Relaxed structures from a DFT study of these cases:
- a 2-atom Mo cluster on α-cristobalite SiO2(101) with 4.9 NH2 per nm²
- a single Mo adatom on α-cristobalite SiO2(101) with 4.9 NH2 per nm²
- a 3-atom Mo cluster on α-cristobalite SiO2(101) with 4.9 NH2 per nm²
- a 4-atom Mo cluster on α-cristobalite SiO2(101) with 4.9 NH2 per nm²
- a 5-atom Mo cluster on α-cristobalite SiO2(101) with 4.9 NH2 per nm²
- a 6-atom Mo cluster on α-cristobalite SiO2(101) with 4.9 NH2 per nm²

They can include metastable forms and reference structures, such as a clean host or a free molecule. Learned potentials proposed many of the starting structures, and made any amorphous part.

A slab (H24Mo5N8O56Si32), relaxed in r2SCAN+rVV10 with the first 40 atoms held:
125
Lattice="12.8567 0 0 -2.0524 12.6918 0 0 0 27.6" pbc="T T F"
H 7.08 2.814 2
H 3.353 5.987 2
H -0.375 9.16 2
H 8.755 12.333 2
H 1.73 0.184 2.474
H 10.859 3.357 2.474
H 7.132 6.53 2.474
H 3.405 9.703 2.474
O 5.86 1.102 3.332
O 2.133 4.275 3.332
O 11.262 7.448 3.332
O 7.535 10.621 3.332
Si 6.589 2.542 3.355
Si 2.862 5.715 3.355
Si -0.866 8.888 3.355
Si 8.264 12.061 3.355
Si 2.254 0.294 3.843
O 9.267 0.518 3.774
Si 11.383 3.467 3.843
O 5.539 3.691 3.774
Si 7.656 6.64 3.843
O 1.812 6.864 3.774
Si 3.929 9.813 3.843
O 10.941 10.037 3.774
O 0 2.816 3.898
O 9.129 5.989 3.898
O 5.402 9.162 3.898
O 1.675 12.335 3.898
Si 5.232 0.017 4.345
O 2.383 1.84 4.29
Si 1.505 3.19 4.345
O 11.512 5.013 4.29
Si 10.634 6.363 4.345
O 7.785 8.186 4.29
Si 6.907 9.536 4.345
O 4.058 11.359 4.29
O 7.806 2.578 4.414
O 4.078 5.75 4.414
O 0.351 8.923 4.414
O 9.48 12.096 4.414
Si 1.645 8.064 4.844
Si 10.78 11.243 4.84
Si 9.102 1.717 4.861
O 10.408 2.67 4.866
Si 5.372 4.894 4.857
O 6.684 5.841 4.865
O 2.953 9.015 4.867
O -0.772 12.194 4.866
O 5.291 0.695 5.802
O 1.56 3.823 5.825
O 10.703 6.963 5.841
O 6.918 10.139 5.846
O 1.395 7.479 6.326
O 10.581 10.671 6.336
O 8.911 1.155 6.372
O 5.144 4.361 6.366
Si 4.764 0.365 7.282
O 0.232 2.116 7.304
Si 1.012 3.531 7.308
O 9.448 5.205 7.34
Si 10.18 6.642 7.327
O 2.034 11.594 7.252
Si 6.493 9.819 7.371
O 5.834 8.355 7.46
O 3.678 1.47 7.721
O -0.016 4.699 7.724
O 3.563 6.975 7.718
O 9.127 7.793 7.741
O 7.249 3.858 7.841
Si 2.082 7.602 7.781
O -0.109 10.219 7.797
Si -1.592 10.835 7.79
O 10.999 0.642 7.93
Si 9.511 1.259 7.877
Si 5.751 4.463 7.863
O 5.424 10.936 7.854
O 6.015 0.403 8.3
O 2.186 9.138 8.271
O 7.813 9.913 8.306
Si 1.396 10.543 8.303
O -1.527 12.367 8.288
Si 12.513 1.04 8.366
O 9.588 2.797 8.388
O 2.228 3.533 8.368
Si 8.74 4.175 8.374
O 11.387 6.722 8.402
Si 4.98 7.368 8.432
O 5.832 5.969 8.453
Si 3.507 2.649 8.828
Si -0.163 5.867 8.838
O 1.172 6.784 8.848
Si 9.071 9.033 8.773
O 10.378 9.97 8.826
Si 5.19 12.191 8.842
O 8.567 0.422 8.901
O 4.84 3.566 8.859
N -0.16 1.695 9.931
N 4.656 8.101 9.919
N 1.562 11.213 9.865
N 8.741 4.846 9.959
H 1.247 12.166 10.026
H -0.385 2.676 10.066
H 7.886 5.33 10.217
H 3.751 7.818 10.296
N 3.239 1.972 10.367
N -0.421 5.225 10.394
H 8.882 7.368 10.408
N 9.078 8.369 10.403
N 4.683 11.629 10.419
H 6.86 10.285 10.454
H 3.66 11.659 10.478
H 2.265 1.871 10.63
H 12.351 1.153 10.71
H 8.969 4.2 10.702
H 1.356 10.634 10.667
H 11.511 5.317 10.788
H 10.024 8.474 10.768
H 3.801 2.278 11.145
H 0.29 5.331 11.101
Mo 5.412 9.541 11.113
H 5.073 12.147 11.21
Mo 7.578 9.183 11.982
Mo 5.886 8.304 13.314
Mo 6.894 10.914 13.387
Mo 4.811 10.281 13.606

A slab (H24Mo5N8O56Si32), relaxed in PBEsol with the first 40 atoms held:
125
Lattice="12.8567 0 0 -2.0524 12.6918 0 0 0 27.6" pbc="T T F"
H 7.08 2.814 2
H 3.353 5.987 2
H -0.375 9.16 2
H 8.755 12.333 2
H 1.73 0.184 2.474
H 10.859 3.357 2.474
H 7.132 6.53 2.474
H 3.405 9.703 2.474
O 5.86 1.102 3.332
O 2.133 4.275 3.332
O 11.262 7.448 3.332
O 7.535 10.621 3.332
Si 6.589 2.542 3.355
Si 2.862 5.715 3.355
Si -0.866 8.888 3.355
Si 8.264 12.061 3.355
Si 2.254 0.294 3.843
O 9.267 0.518 3.774
Si 11.383 3.467 3.843
O 5.539 3.691 3.774
Si 7.656 6.64 3.843
O 1.812 6.864 3.774
Si 3.929 9.813 3.843
O 10.941 10.037 3.774
O 0 2.816 3.898
O 9.129 5.989 3.898
O 5.402 9.162 3.898
O 1.675 12.335 3.898
Si 5.232 0.017 4.345
O 2.383 1.84 4.29
Si 1.505 3.19 4.345
O 11.512 5.013 4.29
Si 10.634 6.363 4.345
O 7.785 8.186 4.29
Si 6.907 9.536 4.345
O 4.058 11.359 4.29
O 7.806 2.578 4.414
O 4.078 5.75 4.414
O 0.351 8.923 4.414
O 9.48 12.096 4.414
Si 9.109 1.717 4.873
O 10.414 2.679 4.881
Si 5.376 4.893 4.855
O 6.69 5.841 4.883
Si 1.653 8.064 4.856
O 2.958 9.023 4.881
Si 10.78 11.237 4.859
O -0.77 12.196 4.881
O 5.248 0.634 5.846
O 1.51 3.841 5.83
O 10.659 6.981 5.847
O 6.978 10.182 5.826
O 8.957 1.164 6.396
O 5.135 4.325 6.358
O 1.46 7.469 6.355
O 10.579 10.646 6.355
Si 1.017 3.601 7.347
O 5.668 8.471 7.319
Si 6.39 9.918 7.309
Si 4.703 0.449 7.362
O 0.264 2.171 7.444
O 9.445 5.279 7.449
Si 10.142 6.736 7.36
O 1.776 11.779 7.449
O 5.33 11.092 7.652
O 3.766 1.705 7.757
O 7.298 3.818 7.791
Si 5.836 4.502 7.808
O -0.018 4.774 7.792
Si 2.118 7.712 7.821
O 9.068 7.879 7.769
Si 9.525 1.286 7.921
O 3.589 7.052 7.892
Si -1.674 10.803 7.855
O -0.202 10.137 7.957
O 11.02 0.672 8.055
O 6.01 6.056 8.247
O 2.26 9.28 8.184
O -1.518 12.356 8.296
O 5.941 0.433 8.409
O 9.624 2.826 8.435
O 2.268 3.71 8.359
Si 8.748 4.195 8.44
O 11.387 6.869 8.4
Si 5.091 7.397 8.416
O 7.6 9.998 8.395
Si 1.3 10.573 8.427
Si 12.551 1.045 8.465
Si 8.87 9.086 8.841
Si 5.163 12.206 8.832
O 8.55 0.447 8.915
Si 3.514 2.84 8.911
O 4.912 3.73 8.937
Si -0.196 5.974 8.865
O 1.102 6.984 8.899
O 10.184 10.045 8.887
N 8.707 4.795 10.045
N 5.368 8.118 10.001
N -0.02 1.596 10.059
H 5.103 9.124 10.064
N 1.502 10.993 10.077
H 8.008 5.525 10.226
H 6.391 8.065 10.22
H 2.084 1.595 10.296
H 0.118 2.586 10.289
H 11.649 4.458 10.321
N 4.885 11.424 10.329
N 3.034 2.016 10.394
N -0.56 5.257 10.435
N 8.489 8.384 10.363
H 0.836 11.657 10.476
H 9.054 7.576 10.634
H 3.888 11.302 10.55
H 3.71 1.303 10.708
H 1.569 10.175 10.704
H 8.583 4.085 10.772
H 12.465 1.093 10.862
H 11.8 5.947 11.029
Mo 4.81 4.762 11.099
Mo 2.02 7.152 11.159
H 8.42 9.013 11.164
H 5.382 11.767 11.15
Mo 4.215 6.879 11.407
Mo 3.062 3.755 11.79
Mo 1.289 5.263 11.765

A slab (H24Mo5N8O56Si32), relaxed in rev-vdW-DF2 with the first 40 atoms held:
125
Lattice="12.8567 0 0 -2.0524 12.6918 0 0 0 27.6" pbc="T T F"
H 7.08 2.814 2
H 3.353 5.987 2
H -0.375 9.16 2
H 8.755 12.333 2
H 1.73 0.184 2.474
H 10.859 3.357 2.474
H 7.132 6.53 2.474
H 3.405 9.703 2.474
O 5.86 1.102 3.332
O 2.133 4.275 3.332
O 11.262 7.448 3.332
O 7.535 10.621 3.332
Si 6.589 2.542 3.355
Si 2.862 5.715 3.355
Si -0.866 8.888 3.355
Si 8.264 12.061 3.355
Si 2.254 0.294 3.843
O 9.267 0.518 3.774
Si 11.383 3.467 3.843
O 5.539 3.691 3.774
Si 7.656 6.64 3.843
O 1.812 6.864 3.774
Si 3.929 9.813 3.843
O 10.941 10.037 3.774
O 0 2.816 3.898
O 9.129 5.989 3.898
O 5.402 9.162 3.898
O 1.675 12.335 3.898
Si 5.232 0.017 4.345
O 2.383 1.84 4.29
Si 1.505 3.19 4.345
O 11.512 5.013 4.29
Si 10.634 6.363 4.345
O 7.785 8.186 4.29
Si 6.907 9.536 4.345
O 4.058 11.359 4.29
O 7.806 2.578 4.414
O 4.078 5.75 4.414
O 0.351 8.923 4.414
O 9.48 12.096 4.414
Si 9.107 1.714 4.876
O 10.416 2.678 4.892
Si 5.375 4.889 4.865
O 6.69 5.842 4.893
Si 1.651 8.061 4.864
O 2.96 9.022 4.891
Si 10.779 11.234 4.862
O -0.769 12.196 4.892
O 5.265 0.648 5.844
O 1.513 3.846 5.834
O 10.655 7.003 5.843
O 6.97 10.194 5.829
O 10.562 10.623 6.35
O 8.937 1.136 6.389
O 5.136 4.308 6.367
O 1.458 7.451 6.361
Si 4.696 0.425 7.347
Si 0.999 3.591 7.346
Si 10.119 6.739 7.35
O 5.663 8.46 7.302
Si 6.376 9.921 7.311
O 0.257 2.15 7.423
O 9.422 5.275 7.403
O 1.804 11.728 7.397
O 3.707 1.656 7.727
O 5.301 11.081 7.677
O 7.297 3.776 7.821
Si 5.833 4.465 7.827
O -0.054 4.751 7.792
Si 2.111 7.672 7.837
O 9.038 7.875 7.779
Si -1.661 10.775 7.841
Si 9.533 1.261 7.905
O 3.585 7.003 7.918
O -0.191 10.092 7.912
O 11.023 0.617 8.012
O 2.272 9.241 8.212
O 6.01 6.026 8.265
O -1.486 12.334 8.272
O 5.915 0.436 8.422
Si 12.551 1.01 8.439
O 9.661 2.812 8.394
O 2.242 3.694 8.38
Si 8.771 4.177 8.419
O 11.359 6.864 8.402
Si 5.098 7.376 8.396
O 7.582 9.995 8.41
Si 1.307 10.544 8.4
O 8.547 0.448 8.913
Si 3.5 2.803 8.877
O 4.889 3.69 8.937
Si -0.225 5.96 8.864
O 1.089 6.946 8.907
Si 8.863 9.091 8.852
O 10.194 10.033 8.884
Si 5.149 12.216 8.85
N -0.056 1.555 10.043
N 8.788 4.796 10.018
N 5.347 8.088 9.992
N 1.469 11.021 10.041
H 5.076 9.088 10.055
H 8.202 5.62 10.186
H 6.36 8.038 10.227
H 2.146 1.572 10.337
H 0.036 2.544 10.284
H 11.629 4.463 10.344
N 3.076 2.03 10.403
N -0.573 5.256 10.445
N 8.499 8.417 10.396
N 4.901 11.464 10.369
H 0.81 11.716 10.396
H 3.92 11.329 10.633
H 3.777 1.346 10.723
H 9.161 7.722 10.75
H 1.516 10.237 10.708
H 12.434 1.03 10.835
H 8.59 4.127 10.765
H 11.785 5.947 11.034
H 8.316 9.085 11.147
Mo 4.835 4.767 11.25
H 5.435 11.801 11.167
Mo 2.019 7.165 11.278
Mo 4.23 6.895 11.516
Mo 3.066 3.743 11.894
Mo 1.279 5.254 11.85

A slab (H24Mo5N8O56Si32), relaxed in PBEsol with the first 40 atoms held:
125
Lattice="12.8567 0 0 -2.0524 12.6918 0 0 0 27.6" pbc="T T F"
H 7.08 2.814 2
H 3.353 5.987 2
H -0.375 9.16 2
H 8.755 12.333 2
H 1.73 0.184 2.474
H 10.859 3.357 2.474
H 7.132 6.53 2.474
H 3.405 9.703 2.474
O 5.86 1.102 3.332
O 2.133 4.275 3.332
O 11.262 7.448 3.332
O 7.535 10.621 3.332
Si 6.589 2.542 3.355
Si 2.862 5.715 3.355
Si -0.866 8.888 3.355
Si 8.264 12.061 3.355
Si 2.254 0.294 3.843
O 9.267 0.518 3.774
Si 11.383 3.467 3.843
O 5.539 3.691 3.774
Si 7.656 6.64 3.843
O 1.812 6.864 3.774
Si 3.929 9.813 3.843
O 10.941 10.037 3.774
O 0 2.816 3.898
O 9.129 5.989 3.898
O 5.402 9.162 3.898
O 1.675 12.335 3.898
Si 5.232 0.017 4.345
O 2.383 1.84 4.29
Si 1.505 3.19 4.345
O 11.512 5.013 4.29
Si 10.634 6.363 4.345
O 7.785 8.186 4.29
Si 6.907 9.536 4.345
O 4.058 11.359 4.29
O 7.806 2.578 4.414
O 4.078 5.75 4.414
O 0.351 8.923 4.414
O 9.48 12.096 4.414
Si 9.107 1.723 4.851
O 10.417 2.674 4.882
Si 5.38 4.887 4.863
O 6.684 5.849 4.881
Si 1.654 8.065 4.862
O 2.958 9.026 4.881
Si 10.782 11.236 4.869
O -0.768 12.196 4.882
O 5.243 0.659 5.831
O 1.525 3.829 5.839
O 10.714 7 5.829
O 6.872 10.152 5.858
O 8.889 1.148 6.347
O 5.203 4.268 6.357
O 1.483 7.482 6.367
O 10.596 10.681 6.386
Si 4.729 0.381 7.335
Si 0.984 3.54 7.334
O 9.384 5.282 7.297
Si 10.112 6.73 7.304
O 0.318 2.069 7.373
Si 6.373 9.909 7.389
O 1.939 11.634 7.399
O 5.567 8.509 7.461
O 9.053 7.903 7.638
O 11.05 0.614 7.798
Si 9.586 1.298 7.804
O 3.659 1.531 7.761
Si 5.862 4.46 7.836
O -0.098 4.663 7.776
O 7.334 3.799 7.905
Si 2.075 7.612 7.877
Si -1.656 10.778 7.895
O 5.36 11.074 7.901
O 3.544 6.947 8.006
O -0.164 10.15 7.957
O 5.99 6.019 8.209
O 5.984 0.502 8.344
O 9.764 2.85 8.259
Si 12.512 1 8.407
O 2.216 3.659 8.391
Si 8.84 4.181 8.373
O 11.31 6.79 8.404
O 2.209 9.156 8.367
O 7.641 9.945 8.398
Si 1.348 10.53 8.437
O -1.535 12.314 8.428
Si 5.067 7.333 8.465
Si 3.48 2.747 8.813
Si -0.268 5.886 8.837
Si 8.903 9.012 8.828
O 8.657 0.51 8.864
O 4.837 3.684 8.869
O 1.059 6.822 8.869
O 10.243 9.94 8.908
Si 5.22 12.37 8.879
N 12.525 1.67 9.983
N 9.099 4.837 9.983
N 1.534 11.143 10.028
H 11.911 2.479 10.116
H 8.825 5.838 10.075
N 5.332 7.721 10.105
H 10.123 4.794 10.203
H 1.078 12.033 10.237
N 8.64 8.217 10.315
N -0.645 5.213 10.378
N 3.31 2.307 10.464
H 7.652 8.023 10.532
H 4.764 8.44 10.552
N 4.9 12.129 10.568
H 0.036 4.543 10.741
H 5.42 6.893 10.725
H 12.362 1.017 10.751
H 1.368 10.493 10.797
H 3.952 11.778 10.764
H 3.877 1.547 10.907
H 2.414 2.426 10.938
Mo 5.306 3.329 11.132
H -0.841 5.889 11.119
H 9.135 8.529 11.148
H 5.588 11.601 11.11
Mo 6.897 1.702 11.53
Mo 7.93 3.84 11.579
Mo 6.185 4.691 12.86
Mo 6.421 2.591 13.599

A slab (H24Mo5N8O56Si32), relaxed in rev-vdW-DF2 with the first 40 atoms held:
125
Lattice="12.8567 0 0 -2.0524 12.6918 0 0 0 27.6" pbc="T T F"
H 7.08 2.814 2
H 3.353 5.987 2
H -0.375 9.16 2
H 8.755 12.333 2
H 1.73 0.184 2.474
H 10.859 3.357 2.474
H 7.132 6.53 2.474
H 3.405 9.703 2.474
O 5.86 1.102 3.332
O 2.133 4.275 3.332
O 11.262 7.448 3.332
O 7.535 10.621 3.332
Si 6.589 2.542 3.355
Si 2.862 5.715 3.355
Si -0.866 8.888 3.355
Si 8.264 12.061 3.355
Si 2.254 0.294 3.843
O 9.267 0.518 3.774
Si 11.383 3.467 3.843
O 5.539 3.691 3.774
Si 7.656 6.64 3.843
O 1.812 6.864 3.774
Si 3.929 9.813 3.843
O 10.941 10.037 3.774
O 0 2.816 3.898
O 9.129 5.989 3.898
O 5.402 9.162 3.898
O 1.675 12.335 3.898
Si 5.232 0.017 4.345
O 2.383 1.84 4.29
Si 1.505 3.19 4.345
O 11.512 5.013 4.29
Si 10.634 6.363 4.345
O 7.785 8.186 4.29
Si 6.907 9.536 4.345
O 4.058 11.359 4.29
O 7.806 2.578 4.414
O 4.078 5.75 4.414
O 0.351 8.923 4.414
O 9.48 12.096 4.414
Si 9.105 1.719 4.857
O 10.418 2.674 4.892
Si 5.378 4.885 4.87
O 6.687 5.848 4.892
Si 1.652 8.062 4.867
O 2.96 9.024 4.892
Si 10.78 11.234 4.873
O -0.766 12.195 4.892
O 5.252 0.664 5.834
O 1.524 3.839 5.839
O 10.707 7.011 5.832
O 6.886 10.166 5.856
O 8.882 1.124 6.348
O 5.195 4.261 6.366
O 1.458 7.46 6.363
O 10.581 10.654 6.379
Si 4.724 0.365 7.333
Si 0.973 3.538 7.332
O 9.399 5.258 7.283
Si 10.108 6.723 7.308
O 0.311 2.059 7.356
O 5.59 8.467 7.408
Si 6.369 9.891 7.377
O 1.94 11.609 7.372
O 9.03 7.877 7.67
O 11.058 0.569 7.79
Si 9.589 1.254 7.806
O 3.64 1.508 7.759
Si 5.859 4.432 7.848
O -0.116 4.655 7.78
O 7.334 3.763 7.908
O 3.554 6.898 7.943
Si 2.085 7.579 7.862
O -0.155 10.096 7.912
Si -1.643 10.747 7.88
O 5.326 11.038 7.884
O 9.772 2.813 8.257
O 6.002 5.989 8.252
O 2.243 9.129 8.342
O 5.968 0.478 8.365
Si 12.526 0.969 8.389
O 2.208 3.654 8.394
Si 8.849 4.151 8.354
O 11.308 6.787 8.413
Si 5.066 7.313 8.434
O 7.625 9.935 8.409
Si 1.354 10.492 8.407
O -1.496 12.292 8.394
Si 3.466 2.728 8.813
Si 8.896 9.01 8.848
O 8.65 0.465 8.861
O 4.838 3.647 8.881
Si -0.269 5.879 8.851
O 1.072 6.803 8.873
O 10.249 9.928 8.904
Si 5.206 12.328 8.881
N 12.539 1.623 9.977
N 9.075 4.799 9.974
N 1.505 11.102 10.007
H 11.909 2.412 10.138
H 8.783 5.79 10.07
N 5.262 7.781 10.066
H 10.092 4.773 10.21
H 1.004 11.964 10.226
N -0.636 5.208 10.397
N 8.658 8.255 10.361
H 4.689 8.537 10.441
N 3.279 2.268 10.464
H 7.689 8.058 10.627
N 4.911 12.048 10.571
H 12.417 0.956 10.74
H 5.312 7.001 10.739
H 0.044 4.54 10.765
H 1.373 10.438 10.769
H 3.976 11.682 10.785
H 3.773 1.45 10.862
H 2.378 2.405 10.923
H -0.841 5.882 11.138
H 5.619 11.517 11.086
Mo 5.303 3.274 11.2
H 9.202 8.552 11.167
Mo 6.904 1.642 11.612
Mo 7.932 3.796 11.632
Mo 6.184 4.654 12.941
Mo 6.429 2.543 13.697

A slab (H24Mo6N8O56Si32), relaxed in r2SCAN+rVV10 with the first 40 atoms held:
126
Lattice="12.8567 0 0 -2.0524 12.6918 0 0 0 27.6" pbc="T T F"
H 7.08 2.814 2
H 3.353 5.987 2
H -0.375 9.16 2
H 8.755 12.333 2
H 1.73 0.184 2.474
H 10.859 3.357 2.474
H 7.132 6.53 2.474
H 3.405 9.703 2.474
O 5.86 1.102 3.332
O 2.133 4.275 3.332
O 11.262 7.448 3.332
O 7.535 10.621 3.332
Si 6.589 2.542 3.355
Si 2.862 5.715 3.355
Si -0.866 8.888 3.355
Si 8.264 12.061 3.355
Si 2.254 0.294 3.843
O 9.267 0.518 3.774
Si 11.383 3.467 3.843
O 5.539 3.691 3.774
Si 7.656 6.64 3.843
O 1.812 6.864 3.774
Si 3.929 9.813 3.843
O 10.941 10.037 3.774
O 0 2.816 3.898
O 9.129 5.989 3.898
O 5.402 9.162 3.898
O 1.675 12.335 3.898
Si 5.232 0.017 4.345
O 2.383 1.84 4.29
Si 1.505 3.19 4.345
O 11.512 5.013 4.29
Si 10.634 6.363 4.345
O 7.785 8.186 4.29
Si 6.907 9.536 4.345
O 4.058 11.359 4.29
O 7.806 2.578 4.414
O 4.078 5.75 4.414
O 0.351 8.923 4.414
O 9.48 12.096 4.414
Si 5.376 4.894 4.839
Si 1.653 8.066 4.841
Si 10.779 11.238 4.847
Si 9.104 1.719 4.853
O 10.408 2.674 4.865
O 6.681 5.846 4.865
O 2.952 9.024 4.862
O -0.777 12.196 4.864
O 5.211 0.636 5.845
O 1.513 3.824 5.828
O 10.668 6.986 5.838
O 6.964 10.171 5.826
O 5.168 4.295 6.319
O 1.48 7.448 6.316
O 10.595 10.643 6.335
O 8.913 1.15 6.353
Si 0.983 3.544 7.321
O 9.4 5.251 7.329
Si 10.106 6.701 7.321
O 5.641 8.458 7.285
Si 6.376 9.898 7.299
Si 4.695 0.377 7.356
O 0.25 2.106 7.366
O 1.846 11.667 7.403
O 9.049 7.844 7.742
O 5.327 11.061 7.668
Si 9.524 1.258 7.848
O 3.678 1.539 7.844
O 7.303 3.769 7.803
Si 5.842 4.444 7.778
O -0.071 4.686 7.762
Si 2.096 7.625 7.801
Si -1.658 10.763 7.83
O 11.007 0.623 7.898
O 3.567 6.963 7.892
O -0.188 10.11 7.926
O 5.998 6.002 8.192
O 2.249 9.18 8.189
O 2.227 3.632 8.342
Si 5.083 7.33 8.304
O -1.524 12.311 8.292
O 5.945 0.404 8.376
Si 12.518 0.982 8.373
O 9.648 2.797 8.351
Si 8.779 4.165 8.359
O 11.307 6.765 8.406
O 7.577 9.933 8.386
Si 1.327 10.493 8.391
Si 3.527 2.818 8.829
O 4.886 3.675 8.821
Si -0.231 5.92 8.796
O 1.058 6.883 8.785
Si 8.865 9.049 8.811
O 10.187 9.987 8.824
Si 5.175 12.205 8.817
O 8.56 0.439 8.856
N 8.827 4.826 9.932
N 5.236 7.875 9.948
N -0.173 1.555 9.977
N 1.524 10.943 10.023
H 8.299 5.682 10.068
H 4.903 8.826 10.12
H 12.137 2.365 10.239
H 6.216 7.839 10.25
N 8.514 8.372 10.342
N 4.943 11.493 10.339
N -0.402 5.378 10.43
H 0.944 11.678 10.403
N 3.226 2.447 10.501
H 2.3 2.039 10.648
H -0.045 4.444 10.648
H 3.986 11.297 10.609
H 12.611 0.869 10.715
H 8.613 4.201 10.698
H 1.578 10.169 10.682
H 11.532 5.477 10.841
H 9.234 7.796 10.761
H 3.925 1.87 10.961
H 8.167 9.005 11.051
H 5.49 11.796 11.128
Mo 4.056 6.656 11.505
Mo 1.454 6.041 11.7
Mo 3.029 4.378 11.856
Mo 3.1 7.64 13.203
Mo 4.064 5.232 13.779
Mo 1.83 5.72 13.993

A slab (H24Mo6N8O56Si32), relaxed in r2SCAN+rVV10 with the first 40 atoms held:
126
Lattice="12.8567 0 0 -2.0524 12.6918 0 0 0 27.6" pbc="T T F"
H 7.08 2.814 2
H 3.353 5.987 2
H -0.375 9.16 2
H 8.755 12.333 2
H 1.73 0.184 2.474
H 10.859 3.357 2.474
H 7.132 6.53 2.474
H 3.405 9.703 2.474
O 5.86 1.102 3.332
O 2.133 4.275 3.332
O 11.262 7.448 3.332
O 7.535 10.621 3.332
Si 6.589 2.542 3.355
Si 2.862 5.715 3.355
Si -0.866 8.888 3.355
Si 8.264 12.061 3.355
Si 2.254 0.294 3.843
O 9.267 0.518 3.774
Si 11.383 3.467 3.843
O 5.539 3.691 3.774
Si 7.656 6.64 3.843
O 1.812 6.864 3.774
Si 3.929 9.813 3.843
O 10.941 10.037 3.774
O 0 2.816 3.898
O 9.129 5.989 3.898
O 5.402 9.162 3.898
O 1.675 12.335 3.898
Si 5.232 0.017 4.345
O 2.383 1.84 4.29
Si 1.505 3.19 4.345
O 11.512 5.013 4.29
Si 10.634 6.363 4.345
O 7.785 8.186 4.29
Si 6.907 9.536 4.345
O 4.058 11.359 4.29
O 7.806 2.578 4.414
O 4.078 5.75 4.414
O 0.351 8.923 4.414
O 9.48 12.096 4.414
Si 9.105 1.719 4.844
Si 5.377 4.893 4.85
Si 10.778 11.242 4.832
O 10.407 2.675 4.864
O 6.68 5.847 4.863
Si 1.651 8.064 4.857
O 2.953 9.021 4.864
O -0.774 12.193 4.865
O 5.255 0.659 5.827
O 1.54 3.811 5.833
O 10.632 6.97 5.845
O 6.941 10.161 5.837
O 8.919 1.106 6.322
O 5.18 4.316 6.343
O 10.548 10.645 6.307
O 1.485 7.491 6.36
Si 4.678 0.378 7.304
O 0.193 2.145 7.345
Si 0.95 3.575 7.314
Si 10.086 6.712 7.342
O 5.662 8.419 7.323
Si 6.381 9.863 7.315
O 1.901 11.63 7.301
O 9.296 5.308 7.398
O 3.633 1.529 7.729
O -0.079 4.762 7.666
O 5.326 11.012 7.74
Si 9.515 1.273 7.816
Si 5.767 4.452 7.846
O 9.058 7.888 7.769
O -0.177 10.13 7.783
Si -1.634 10.804 7.761
O 10.987 0.615 7.909
O 7.237 3.793 7.941
Si 2.051 7.636 7.873
O 3.523 6.985 8.01
O 9.662 2.826 8.216
O -1.481 12.362 8.178
Si 12.5 0.985 8.33
O 5.895 5.996 8.314
O 2.171 9.185 8.326
Si 1.294 10.542 8.34
O 5.892 0.422 8.372
O 2.157 3.614 8.392
Si 8.755 4.153 8.398
O 11.305 6.762 8.397
Si 5.044 7.379 8.402
O 7.577 9.894 8.408
O 8.477 0.519 8.795
Si 3.441 2.722 8.811
O 4.759 3.664 8.835
Si -0.253 5.89 8.827
Si 8.936 9.125 8.805
O 10.259 10.031 8.791
Si 5.138 12.243 8.768
O 1.059 6.842 8.873
N 5.111 8.124 9.932
N 1.327 11.207 9.909
N -0.229 1.463 9.998
N 8.954 4.614 10.03
H 0.736 12.015 10.068
H 12.247 2.389 10.204
H 5.89 8.702 10.226
H 0.751 1.467 10.298
N 3.081 2.02 10.329
N -0.486 5.175 10.347
H 8.34 5.323 10.406
H 4.778 10.622 10.411
N 4.938 11.627 10.381
N 8.831 8.645 10.477
H 11.414 4.991 10.626
H 3.775 1.392 10.714
H 9 3.833 10.68
H 4.684 7.691 10.737
H 8.053 8.041 10.731
H 1.21 10.568 10.684
H 9.688 8.214 10.818
H 4.17 12.058 10.893
H 2.784 2.651 11.063
H 0.084 5.443 11.132
Mo 11.469 0.147 11.517
Mo 6.839 12.083 11.623
Mo 8.493 10.515 11.856
Mo 10.4 1.083 13.172
Mo 9.404 11.432 13.815
Mo 7.143 11.8 13.934
